Relaxed crystal structures

RbRh2P2 (I4/mmm), relaxed in r2SCAN:
{"group": "I4/mmm", "cell": {"a": 3.908, "c": 13.794}, "sites": [["Rb", "2a", 0, 0, 0], ["Rh", "4d", 0, 0.5, 0.25], ["P", "4e", 0, 0, 0.3415]]}

RbPd2P2 (I4/mmm), relaxed in r2SCAN:
{"group": "I4/mmm", "cell": {"a": 4.2, "c": 12.937}, "sites": [["Rb", "2a", 0, 0, 0], ["Pd", "4d", 0, 0.5, 0.25], ["P", "4e", 0, 0, 0.3366]]}

RbPd2Sb2 (I4/mmm), relaxed in r2SCAN:
{"group": "I4/mmm", "cell": {"a": 4.641, "c": 13}, "sites": [["Rb", "2a", 0, 0, 0], ["Pd", "4d", 0, 0.5, 0.25], ["Sb", "4e", 0, 0, 0.3457]]}

NaPd2Sb2 (I4/mmm), relaxed in r2SCAN:
{"group": "I4/mmm", "cell": {"a": 4.54, "c": 11.193}, "sites": [["Na", "2a", 0, 0, 0], ["Pd", "4d", 0, 0.5, 0.25], ["Sb", "4e", 0, 0, 0.3709]]}

RbAgO (I4/mmm), relaxed in PBEsol:
{"group": "I4/mmm", "cell": {"a": 9.948, "c": 5.774}, "sites": [["Rb", "8j", 0.1868, 0.5, 0], ["Ag", "8h", 0.1449, 0.1449, 0], ["O", "8i", 0.2893, 0, 0]]}

Rb2PdI4 (I4/mmm), relaxed in r2SCAN:
{"group": "I4/mmm", "cell": {"a": 8.198, "c": 9.68}, "sites": [["Rb", "4d", 0, 0.5, 0.25], ["Pd", "2a", 0, 0, 0], ["I", "8h", 0.2283, 0.2283, 0]]}

RbCaRh4P4 (P4/mmm), relaxed in r2SCAN:
{"group": "P4/mmm", "cell": {"a": 3.95, "c": 11.808}, "sites": [["Rb", "1a", 0, 0, 0], ["Ca", "1d", 0.5, 0.5, 0.5], ["Rh", "4i", 0, 0.5, 0.288], ["P", "2h", 0.5, 0.5, 0.1815], ["P", "2g", 0, 0, 0.399]]}

RbCaRh4SiP3 (I4/mmm), relaxed in r2SCAN:
{"group": "I4/mmm", "cell": {"a": 5.62, "c": 23.58}, "sites": [["Rb", "2a", 0, 0, 0], ["Rb", "2b", 0, 0, 0.5], ["Ca", "4d", 0, 0.5, 0.25], ["Rh", "16m", 0.2472, 0.2472, 0.143], ["P", "8g", 0, 0.5, 0.0907], ["P", "4e", 0, 0, 0.1993], ["Si", "4e", 0, 0, 0.304]]}

RbCaRu4SiAs3 (I4/mmm), relaxed in r2SCAN:
{"group": "I4/mmm", "cell": {"a": 5.893, "c": 23.283}, "sites": [["Rb", "2a", 0, 0, 0], ["Rb", "2b", 0, 0, 0.5], ["Ca", "4d", 0, 0.5, 0.25], ["Ru", "16m", 0.2481, 0.2481, 0.145], ["As", "8g", 0, 0.5, 0.093], ["As", "4e", 0, 0, 0.1993], ["Si", "4e", 0, 0, 0.3104]]}

RbMgRu4SiAs3 (I4/mmm), relaxed in r2SCAN:
{"group": "I4/mmm", "cell": {"a": 5.865, "c": 22.827}, "sites": [["Rb", "2a", 0, 0, 0], ["Rb", "2b", 0, 0, 0.5], ["Mg", "4d", 0, 0.5, 0.25], ["Ru", "16m", 0.2493, 0.2493, 0.1489], ["As", "8g", 0, 0.5, 0.0942], ["As", "4e", 0, 0, 0.2016], ["Si", "4e", 0, 0, 0.3057]]}

RbMgRu4AlAs3 (I4/mmm), relaxed in r2SCAN:
{"group": "I4/mmm", "cell": {"a": 5.87, "c": 23.261}, "sites": [["Rb", "2a", 0, 0, 0], ["Rb", "2b", 0, 0, 0.5], ["Mg", "4d", 0, 0.5, 0.25], ["Ru", "16m", 0.2468, 0.2468, 0.1454], ["As", "8g", 0, 0.5, 0.0924], ["As", "4e", 0, 0, 0.1982], ["Al", "4e", 0, 0, 0.3033]]}
